Relaxed structures from a DFT study of CH2CH adsorbed on Ir(111) precovered with 7.8 CH per nm²

They can include metastable forms and reference structures, such as a clean host or a free molecule. Learned potentials proposed many of the starting structures, and made any amorphous part.

A slab (C10H11Ir96), relaxed in rev-vdW-DF2 with the first 64 atoms held:
117
Lattice="10.9144 0 0 -5.4572 9.4522 0 0 0 27.5" pbc="T T F"
Ir 1.364 0.788 6
Ir 4.093 0.788 6
Ir 6.822 0.788 6
Ir 9.55 0.788 6
Ir 0 3.151 6
Ir 2.729 3.151 6
Ir 5.457 3.151 6
Ir 8.186 3.151 6
Ir -1.364 5.514 6
Ir 1.364 5.514 6
Ir 4.093 5.514 6
Ir 6.822 5.514 6
Ir -2.729 7.877 6
Ir 0 7.877 6
Ir 2.729 7.877 6
Ir 5.457 7.877 6
Ir 0 0 8.228
Ir 2.729 0 8.228
Ir 5.457 0 8.228
Ir 8.186 0 8.228
Ir -1.364 2.363 8.228
Ir 1.364 2.363 8.228
Ir 4.093 2.363 8.228
Ir 6.822 2.363 8.228
Ir -2.729 4.726 8.228
Ir 0 4.726 8.228
Ir 2.729 4.726 8.228
Ir 5.457 4.726 8.228
Ir -4.093 7.089 8.228
Ir -1.364 7.089 8.228
Ir 1.364 7.089 8.228
Ir 4.093 7.089 8.228
Ir 0 1.575 10.456
Ir 2.729 1.575 10.456
Ir 5.457 1.575 10.456
Ir 8.186 1.575 10.456
Ir -1.364 3.938 10.456
Ir 1.364 3.938 10.456
Ir 4.093 3.938 10.456
Ir 6.822 3.938 10.456
Ir -2.729 6.301 10.456
Ir 0 6.301 10.456
Ir 2.729 6.301 10.456
Ir 5.457 6.301 10.456
Ir -4.093 8.665 10.456
Ir -1.364 8.665 10.456
Ir 1.364 8.665 10.456
Ir 4.093 8.665 10.456
Ir 1.364 0.788 12.684
Ir 4.093 0.788 12.684
Ir 6.822 0.788 12.684
Ir 9.55 0.788 12.684
Ir 0 3.151 12.684
Ir 2.729 3.151 12.684
Ir 5.457 3.151 12.684
Ir 8.186 3.151 12.684
Ir -1.364 5.514 12.684
Ir 1.364 5.514 12.684
Ir 4.093 5.514 12.684
Ir 6.822 5.514 12.684
Ir -2.729 7.877 12.684
Ir 0 7.877 12.684
Ir 2.729 7.877 12.684
Ir 5.457 7.877 12.684
Ir 5.454 0.004 14.865
Ir -1.361 2.378 14.916
Ir 1.374 2.365 14.859
Ir 4.099 2.359 14.881
Ir 6.824 2.371 14.913
Ir 0.001 4.722 14.873
Ir 5.454 4.726 14.873
Ir 8.182 4.731 14.873
Ir 1.365 7.09 14.869
Ir 4.084 7.085 14.871
Ir 6.817 7.074 14.921
Ir -5.446 9.442 14.925
Ir -2.729 9.446 14.907
Ir 2.721 9.449 14.925
Ir 2.727 4.737 14.951
Ir -1.35 7.079 14.954
Ir 2.733 1.594 17.118
Ir 5.456 1.56 17.119
Ir 4.111 3.892 17.132
Ir -4.058 8.64 17.121
Ir 0 1.549 17.249
Ir 8.237 1.556 17.164
Ir -1.374 3.943 17.208
Ir 1.399 3.908 17.231
Ir 6.836 3.898 17.22
Ir 0.045 6.275 17.19
Ir 2.748 6.318 17.22
Ir 5.454 6.31 17.206
Ir 1.344 8.685 17.223
Ir 4.112 8.699 17.243
Ir -2.716 6.353 17.283
Ir -1.409 8.657 17.279
C 5.407 4.667 18.431
C 5.436 0.096 18.468
C 9.531 0.815 18.526
C 1.44 2.284 18.469
C 0.011 4.705 18.459
C 8.181 4.716 18.483
C 1.365 7.108 18.468
C 4.131 7.126 18.485
C -2.337 7.666 18.871
C -3.594 8.388 19.18
H 5.374 4.691 19.528
H 5.457 0.112 19.565
H 9.504 0.829 19.623
H 1.47 2.279 19.567
H -2.722 4.717 19.58
H 0 4.715 19.557
H 1.36 7.097 19.566
H 4.109 7.093 19.583
H -1.68 7.295 19.674
H -4.358 7.783 19.695
H -3.454 9.357 19.685

A slab (C10H11Ir96), relaxed in rev-vdW-DF2 with the first 64 atoms held:
117
Lattice="10.9144 0 0 -5.4572 9.4522 0 0 0 27.5" pbc="T T F"
Ir 1.364 0.788 6
Ir 4.093 0.788 6
Ir 6.822 0.788 6
Ir 9.55 0.788 6
Ir 0 3.151 6
Ir 2.729 3.151 6
Ir 5.457 3.151 6
Ir 8.186 3.151 6
Ir -1.364 5.514 6
Ir 1.364 5.514 6
Ir 4.093 5.514 6
Ir 6.822 5.514 6
Ir -2.729 7.877 6
Ir 0 7.877 6
Ir 2.729 7.877 6
Ir 5.457 7.877 6
Ir 0 0 8.228
Ir 2.729 0 8.228
Ir 5.457 0 8.228
Ir 8.186 0 8.228
Ir -1.364 2.363 8.228
Ir 1.364 2.363 8.228
Ir 4.093 2.363 8.228
Ir 6.822 2.363 8.228
Ir -2.729 4.726 8.228
Ir 0 4.726 8.228
Ir 2.729 4.726 8.228
Ir 5.457 4.726 8.228
Ir -4.093 7.089 8.228
Ir -1.364 7.089 8.228
Ir 1.364 7.089 8.228
Ir 4.093 7.089 8.228
Ir 0 1.575 10.456
Ir 2.729 1.575 10.456
Ir 5.457 1.575 10.456
Ir 8.186 1.575 10.456
Ir -1.364 3.938 10.456
Ir 1.364 3.938 10.456
Ir 4.093 3.938 10.456
Ir 6.822 3.938 10.456
Ir -2.729 6.301 10.456
Ir 0 6.301 10.456
Ir 2.729 6.301 10.456
Ir 5.457 6.301 10.456
Ir -4.093 8.665 10.456
Ir -1.364 8.665 10.456
Ir 1.364 8.665 10.456
Ir 4.093 8.665 10.456
Ir 1.364 0.788 12.684
Ir 4.093 0.788 12.684
Ir 6.822 0.788 12.684
Ir 9.55 0.788 12.684
Ir 0 3.151 12.684
Ir 2.729 3.151 12.684
Ir 5.457 3.151 12.684
Ir 8.186 3.151 12.684
Ir -1.364 5.514 12.684
Ir 1.364 5.514 12.684
Ir 4.093 5.514 12.684
Ir 6.822 5.514 12.684
Ir -2.729 7.877 12.684
Ir 0 7.877 12.684
Ir 2.729 7.877 12.684
Ir 5.457 7.877 12.684
Ir 2.733 0.026 14.911
Ir -1.347 2.351 14.904
Ir 1.368 2.359 14.881
Ir 4.094 2.373 14.893
Ir 6.82 2.357 14.917
Ir -2.715 4.723 14.903
Ir 0.007 4.729 14.898
Ir 2.745 4.716 14.937
Ir 5.453 4.729 14.902
Ir -1.367 7.105 14.867
Ir 1.368 7.075 14.905
Ir 4.094 7.093 14.877
Ir 6.815 7.081 14.912
Ir -5.443 9.443 14.879
Ir 0.009 9.448 14.907
Ir 2.745 9.44 14.908
Ir -1.386 3.867 17.127
Ir 4.154 3.883 17.118
Ir -1.376 8.599 17.114
Ir -4.063 8.669 17.116
Ir 1.378 8.715 17.124
Ir 0.01 1.568 17.203
Ir 1.349 3.963 17.207
Ir 0.011 6.281 17.235
Ir 2.704 6.285 17.218
Ir 5.465 6.254 17.231
Ir 4.098 8.632 17.213
Ir 5.424 1.531 17.298
Ir 2.787 1.559 17.283
Ir 8.147 1.581 17.28
Ir 6.853 3.971 17.3
Ir -2.726 6.305 17.253
C -5.393 9.408 18.418
C 6.8 0.686 18.519
C 1.351 2.394 18.465
C 8.278 3.175 18.516
C 1.366 5.503 18.527
C 4.071 7.037 18.484
C -1.347 7.135 18.489
C 6.818 5.58 18.551
C 4.11 1.878 18.876
C 4.157 3.327 19.177
H -5.32 9.373 19.514
H 6.8 0.646 19.616
H 1.346 2.381 19.562
H 8.319 3.22 19.612
H 1.368 5.495 19.624
H 6.828 5.582 19.649
H 4.092 7.051 19.581
H -1.35 7.187 19.585
H 4.099 1.128 19.684
H 5.069 3.648 19.703
H 3.264 3.738 19.676

A slab (C10H11Ir96), relaxed in rev-vdW-DF2 with the first 64 atoms held:
117
Lattice="10.9144 0 0 -5.4572 9.4522 0 0 0 27.5" pbc="T T F"
Ir 1.364 0.788 6
Ir 4.093 0.788 6
Ir 6.822 0.788 6
Ir 9.55 0.788 6
Ir 0 3.151 6
Ir 2.729 3.151 6
Ir 5.457 3.151 6
Ir 8.186 3.151 6
Ir -1.364 5.514 6
Ir 1.364 5.514 6
Ir 4.093 5.514 6
Ir 6.822 5.514 6
Ir -2.729 7.877 6
Ir 0 7.877 6
Ir 2.729 7.877 6
Ir 5.457 7.877 6
Ir 0 0 8.228
Ir 2.729 0 8.228
Ir 5.457 0 8.228
Ir 8.186 0 8.228
Ir -1.364 2.363 8.228
Ir 1.364 2.363 8.228
Ir 4.093 2.363 8.228
Ir 6.822 2.363 8.228
Ir -2.729 4.726 8.228
Ir 0 4.726 8.228
Ir 2.729 4.726 8.228
Ir 5.457 4.726 8.228
Ir -4.093 7.089 8.228
Ir -1.364 7.089 8.228
Ir 1.364 7.089 8.228
Ir 4.093 7.089 8.228
Ir 0 1.575 10.456
Ir 2.729 1.575 10.456
Ir 5.457 1.575 10.456
Ir 8.186 1.575 10.456
Ir -1.364 3.938 10.456
Ir 1.364 3.938 10.456
Ir 4.093 3.938 10.456
Ir 6.822 3.938 10.456
Ir -2.729 6.301 10.456
Ir 0 6.301 10.456
Ir 2.729 6.301 10.456
Ir 5.457 6.301 10.456
Ir -4.093 8.665 10.456
Ir -1.364 8.665 10.456
Ir 1.364 8.665 10.456
Ir 4.093 8.665 10.456
Ir 1.364 0.788 12.684
Ir 4.093 0.788 12.684
Ir 6.822 0.788 12.684
Ir 9.55 0.788 12.684
Ir 0 3.151 12.684
Ir 2.729 3.151 12.684
Ir 5.457 3.151 12.684
Ir 8.186 3.151 12.684
Ir -1.364 5.514 12.684
Ir 1.364 5.514 12.684
Ir 4.093 5.514 12.684
Ir 6.822 5.514 12.684
Ir -2.729 7.877 12.684
Ir 0 7.877 12.684
Ir 2.729 7.877 12.684
Ir 5.457 7.877 12.684
Ir -1.365 2.377 14.92
Ir 1.369 2.366 14.863
Ir 4.092 2.364 14.904
Ir 6.822 2.363 14.92
Ir -2.723 4.732 14.869
Ir 0.002 4.721 14.875
Ir 2.712 4.736 14.93
Ir 5.456 4.726 14.904
Ir -4.085 7.087 14.903
Ir 1.37 7.09 14.875
Ir 4.093 7.084 14.863
Ir -5.449 9.447 14.925
Ir -2.723 9.446 14.903
Ir -0.003 9.444 14.869
Ir 2.716 9.445 14.92
Ir -1.346 7.078 14.953
Ir 2.694 1.576 17.114
Ir 5.44 6.33 17.114
Ir -4.055 8.642 17.12
Ir 8.26 1.533 17.152
Ir 5.453 1.593 17.221
Ir -1.4 3.945 17.211
Ir 1.397 3.909 17.222
Ir 4.135 3.914 17.16
Ir 6.804 3.933 17.221
Ir 0.046 6.274 17.177
Ir 2.771 6.288 17.221
Ir 1.34 8.692 17.211
Ir -0.01 1.552 17.26
Ir -2.743 6.345 17.273
Ir -1.409 8.655 17.273
Ir 4.108 8.684 17.259
C -0.001 4.706 18.448
C 1.381 7.1 18.448
C 5.431 0.045 18.492
C 9.533 0.797 18.537
C 1.436 2.291 18.474
C 5.429 3.166 18.509
C 8.134 4.726 18.492
C 4.191 7.063 18.474
C -2.345 7.655 18.86
C -3.599 8.379 19.176
H -0.004 4.718 19.546
H 1.369 7.096 19.546
H 5.451 0.015 19.589
H 9.497 0.817 19.634
H 1.465 2.293 19.572
H 5.408 3.178 19.606
H 8.169 4.724 19.589
H 4.204 7.037 19.572
H -1.689 7.276 19.661
H -4.365 7.772 19.685
H -3.457 9.345 19.686

A slab (C10H11Ir96), relaxed in rev-vdW-DF2 with the first 64 atoms held:
117
Lattice="10.9144 0 0 -5.4572 9.4522 0 0 0 27.5" pbc="T T F"
Ir 1.364 0.788 6
Ir 4.093 0.788 6
Ir 6.822 0.788 6
Ir 9.55 0.788 6
Ir 0 3.151 6
Ir 2.729 3.151 6
Ir 5.457 3.151 6
Ir 8.186 3.151 6
Ir -1.364 5.514 6
Ir 1.364 5.514 6
Ir 4.093 5.514 6
Ir 6.822 5.514 6
Ir -2.729 7.877 6
Ir 0 7.877 6
Ir 2.729 7.877 6
Ir 5.457 7.877 6
Ir 0 0 8.228
Ir 2.729 0 8.228
Ir 5.457 0 8.228
Ir 8.186 0 8.228
Ir -1.364 2.363 8.228
Ir 1.364 2.363 8.228
Ir 4.093 2.363 8.228
Ir 6.822 2.363 8.228
Ir -2.729 4.726 8.228
Ir 0 4.726 8.228
Ir 2.729 4.726 8.228
Ir 5.457 4.726 8.228
Ir -4.093 7.089 8.228
Ir -1.364 7.089 8.228
Ir 1.364 7.089 8.228
Ir 4.093 7.089 8.228
Ir 0 1.575 10.456
Ir 2.729 1.575 10.456
Ir 5.457 1.575 10.456
Ir 8.186 1.575 10.456
Ir -1.364 3.938 10.456
Ir 1.364 3.938 10.456
Ir 4.093 3.938 10.456
Ir 6.822 3.938 10.456
Ir -2.729 6.301 10.456
Ir 0 6.301 10.456
Ir 2.729 6.301 10.456
Ir 5.457 6.301 10.456
Ir -4.093 8.665 10.456
Ir -1.364 8.665 10.456
Ir 1.364 8.665 10.456
Ir 4.093 8.665 10.456
Ir 1.364 0.788 12.684
Ir 4.093 0.788 12.684
Ir 6.822 0.788 12.684
Ir 9.55 0.788 12.684
Ir 0 3.151 12.684
Ir 2.729 3.151 12.684
Ir 5.457 3.151 12.684
Ir 8.186 3.151 12.684
Ir -1.364 5.514 12.684
Ir 1.364 5.514 12.684
Ir 4.093 5.514 12.684
Ir 6.822 5.514 12.684
Ir -2.729 7.877 12.684
Ir 0 7.877 12.684
Ir 2.729 7.877 12.684
Ir 5.457 7.877 12.684
Ir 5.46 0.015 14.876
Ir 8.192 -0.001 14.882
Ir -1.356 2.362 14.868
Ir 1.381 2.358 14.867
Ir 4.094 2.378 14.906
Ir 6.844 2.36 14.949
Ir -0.005 4.708 14.938
Ir 2.727 4.737 14.874
Ir 5.464 4.722 14.873
Ir 8.184 4.721 14.876
Ir -4.082 7.08 14.921
Ir -1.345 7.079 14.873
Ir 1.359 7.105 14.893
Ir 4.099 7.08 14.92
Ir -2.73 9.438 14.917
Ir 5.455 9.451 14.934
Ir 2.764 1.558 17.129
Ir 5.458 1.583 17.138
Ir 0.036 6.301 17.133
Ir 2.698 6.29 17.119
Ir -4.071 8.65 17.138
Ir 8.223 1.544 17.224
Ir 0.051 1.561 17.198
Ir -1.349 3.922 17.204
Ir 1.376 3.946 17.24
Ir 4.121 3.927 17.247
Ir 6.815 3.917 17.224
Ir -2.701 6.31 17.207
Ir 1.4 8.642 17.231
Ir -1.367 8.69 17.233
Ir 5.478 6.341 17.276
Ir 4.149 8.595 17.266
C 5.461 0.083 18.446
C 1.464 2.295 18.443
C -1.292 7.07 18.433
C -1.316 2.344 18.462
C -2.714 4.729 18.454
C 5.472 4.724 18.499
C 2.725 4.814 18.457
C 2.768 9.399 18.489
C 5.105 7.643 18.866
C -4.557 8.369 19.189
H 5.499 0.096 19.544
H 1.497 2.289 19.541
H -1.234 7.027 19.53
H -1.307 2.346 19.56
H -2.705 4.729 19.552
H 5.477 4.737 19.596
H 2.757 4.844 19.554
H 2.761 9.424 19.587
H 4.45 7.263 19.667
H -3.798 7.762 19.707
H -4.703 9.332 19.704

A slab (C10H11Ir96), relaxed in rev-vdW-DF2 with the first 64 atoms held:
117
Lattice="10.9144 0 0 -5.4572 9.4522 0 0 0 27.5" pbc="T T F"
Ir 1.364 0.788 6
Ir 4.093 0.788 6
Ir 6.822 0.788 6
Ir 9.55 0.788 6
Ir 0 3.151 6
Ir 2.729 3.151 6
Ir 5.457 3.151 6
Ir 8.186 3.151 6
Ir -1.364 5.514 6
Ir 1.364 5.514 6
Ir 4.093 5.514 6
Ir 6.822 5.514 6
Ir -2.729 7.877 6
Ir 0 7.877 6
Ir 2.729 7.877 6
Ir 5.457 7.877 6
Ir 0 0 8.228
Ir 2.729 0 8.228
Ir 5.457 0 8.228
Ir 8.186 0 8.228
Ir -1.364 2.363 8.228
Ir 1.364 2.363 8.228
Ir 4.093 2.363 8.228
Ir 6.822 2.363 8.228
Ir -2.729 4.726 8.228
Ir 0 4.726 8.228
Ir 2.729 4.726 8.228
Ir 5.457 4.726 8.228
Ir -4.093 7.089 8.228
Ir -1.364 7.089 8.228
Ir 1.364 7.089 8.228
Ir 4.093 7.089 8.228
Ir 0 1.575 10.456
Ir 2.729 1.575 10.456
Ir 5.457 1.575 10.456
Ir 8.186 1.575 10.456
Ir -1.364 3.938 10.456
Ir 1.364 3.938 10.456
Ir 4.093 3.938 10.456
Ir 6.822 3.938 10.456
Ir -2.729 6.301 10.456
Ir 0 6.301 10.456
Ir 2.729 6.301 10.456
Ir 5.457 6.301 10.456
Ir -4.093 8.665 10.456
Ir -1.364 8.665 10.456
Ir 1.364 8.665 10.456
Ir 4.093 8.665 10.456
Ir 1.364 0.788 12.684
Ir 4.093 0.788 12.684
Ir 6.822 0.788 12.684
Ir 9.55 0.788 12.684
Ir 0 3.151 12.684
Ir 2.729 3.151 12.684
Ir 5.457 3.151 12.684
Ir 8.186 3.151 12.684
Ir -1.364 5.514 12.684
Ir 1.364 5.514 12.684
Ir 4.093 5.514 12.684
Ir 6.822 5.514 12.684
Ir -2.729 7.877 12.684
Ir 0 7.877 12.684
Ir 2.729 7.877 12.684
Ir 5.457 7.877 12.684
Ir 2.73 0.003 14.905
Ir -1.358 2.364 14.909
Ir 1.376 2.366 14.868
Ir 4.113 2.358 14.911
Ir 6.819 2.364 14.888
Ir -0.006 4.715 14.869
Ir 2.727 4.734 14.944
Ir 5.451 4.718 14.876
Ir 8.179 4.727 14.899
Ir -1.357 7.085 14.934
Ir 1.366 7.085 14.866
Ir 4.081 7.086 14.877
Ir 6.815 7.077 14.91
Ir -5.452 9.445 14.917
Ir 0.002 9.448 14.87
Ir 2.715 9.447 14.94
Ir 2.736 1.589 17.13
Ir 4.103 3.912 17.137
Ir -1.367 3.965 17.122
Ir -4.062 8.64 17.115
Ir 0.013 1.539 17.248
Ir 5.451 1.551 17.224
Ir 8.249 1.566 17.224
Ir 6.877 3.942 17.217
Ir -2.703 6.336 17.174
Ir 0.022 6.258 17.201
Ir 2.752 6.307 17.209
Ir 5.481 6.308 17.2
Ir 1.331 8.641 17.213
Ir 4.113 8.696 17.235
Ir 1.393 3.905 17.255
Ir -1.42 8.636 17.268
C 5.435 4.699 18.423
C 9.582 0.786 18.548
C 1.443 2.281 18.482
C 6.876 2.353 18.465
C -0.072 4.672 18.452
C 1.369 7.067 18.466
C 4.137 7.116 18.471
C -0.05 9.443 18.488
C -2.367 7.56 18.823
C -3.599 8.31 19.162
H 5.379 4.672 19.52
H 9.577 0.784 19.645
H 1.468 2.271 19.581
H 6.842 2.342 19.561
H -0.095 4.652 19.55
H 1.371 7.061 19.564
H 4.116 7.077 19.568
H -1.696 7.173 19.607
H -0.006 9.425 19.585
H -4.381 7.716 19.661
H -3.426 9.26 19.692

A slab (C8H8Ir96), relaxed in rev-vdW-DF2 with the first 64 atoms held:
112
Lattice="10.9144 0 0 -5.4572 9.4522 0 0 0 27.5" pbc="T T F"
Ir 1.364 0.788 6
Ir 4.093 0.788 6
Ir 6.822 0.788 6
Ir 9.55 0.788 6
Ir 0 3.151 6
Ir 2.729 3.151 6
Ir 5.457 3.151 6
Ir 8.186 3.151 6
Ir -1.364 5.514 6
Ir 1.364 5.514 6
Ir 4.093 5.514 6
Ir 6.822 5.514 6
Ir -2.729 7.877 6
Ir 0 7.877 6
Ir 2.729 7.877 6
Ir 5.457 7.877 6
Ir 0 0 8.228
Ir 2.729 0 8.228
Ir 5.457 0 8.228
Ir 8.186 0 8.228
Ir -1.364 2.363 8.228
Ir 1.364 2.363 8.228
Ir 4.093 2.363 8.228
Ir 6.822 2.363 8.228
Ir -2.729 4.726 8.228
Ir 0 4.726 8.228
Ir 2.729 4.726 8.228
Ir 5.457 4.726 8.228
Ir -4.093 7.089 8.228
Ir -1.364 7.089 8.228
Ir 1.364 7.089 8.228
Ir 4.093 7.089 8.228
Ir 0 1.575 10.456
Ir 2.729 1.575 10.456
Ir 5.457 1.575 10.456
Ir 8.186 1.575 10.456
Ir -1.364 3.938 10.456
Ir 1.364 3.938 10.456
Ir 4.093 3.938 10.456
Ir 6.822 3.938 10.456
Ir -2.729 6.301 10.456
Ir 0 6.301 10.456
Ir 2.729 6.301 10.456
Ir 5.457 6.301 10.456
Ir -4.093 8.665 10.456
Ir -1.364 8.665 10.456
Ir 1.364 8.665 10.456
Ir 4.093 8.665 10.456
Ir 1.364 0.788 12.684
Ir 4.093 0.788 12.684
Ir 6.822 0.788 12.684
Ir 9.55 0.788 12.684
Ir 0 3.151 12.684
Ir 2.729 3.151 12.684
Ir 5.457 3.151 12.684
Ir 8.186 3.151 12.684
Ir -1.364 5.514 12.684
Ir 1.364 5.514 12.684
Ir 4.093 5.514 12.684
Ir 6.822 5.514 12.684
Ir -2.729 7.877 12.684
Ir 0 7.877 12.684
Ir 2.729 7.877 12.684
Ir 5.457 7.877 12.684
Ir 2.724 0.001 14.886
Ir -1.348 2.357 14.902
Ir 1.368 2.355 14.882
Ir 4.084 2.378 14.861
Ir 6.824 2.358 14.917
Ir -2.712 4.723 14.912
Ir 0.003 4.728 14.903
Ir 2.736 4.729 14.925
Ir 5.458 4.734 14.893
Ir -1.364 7.1 14.878
Ir 1.367 7.079 14.904
Ir 4.098 7.098 14.88
Ir 6.818 7.082 14.913
Ir -5.448 9.445 14.884
Ir 0.011 9.44 14.899
Ir 2.747 9.442 14.912
Ir -1.384 3.866 17.137
Ir 4.166 3.854 17.06
Ir -4.065 8.677 17.12
Ir 1.38 8.724 17.13
Ir 0.02 1.579 17.231
Ir 2.81 1.564 17.156
Ir 5.424 1.556 17.198
Ir 1.38 3.958 17.218
Ir 5.457 6.243 17.236
Ir -2.731 6.308 17.244
Ir 0.013 6.283 17.233
Ir 2.707 6.283 17.218
Ir -1.379 8.642 17.153
Ir 4.099 8.636 17.228
Ir 8.159 1.577 17.3
Ir 6.835 3.962 17.328
C 1.475 2.36 18.438
C -5.385 9.412 18.431
C 6.719 0.731 18.489
C 8.279 3.172 18.528
C 1.366 5.506 18.531
C 4.07 7.036 18.49
C -1.352 7.137 18.481
C 6.822 5.588 18.558
H 1.516 2.307 19.534
H -5.307 9.365 19.525
H 6.677 0.714 19.584
H 8.324 3.225 19.623
H 1.372 5.502 19.628
H 4.088 7.046 19.587
H -1.354 7.185 19.578
H 6.838 5.603 19.655
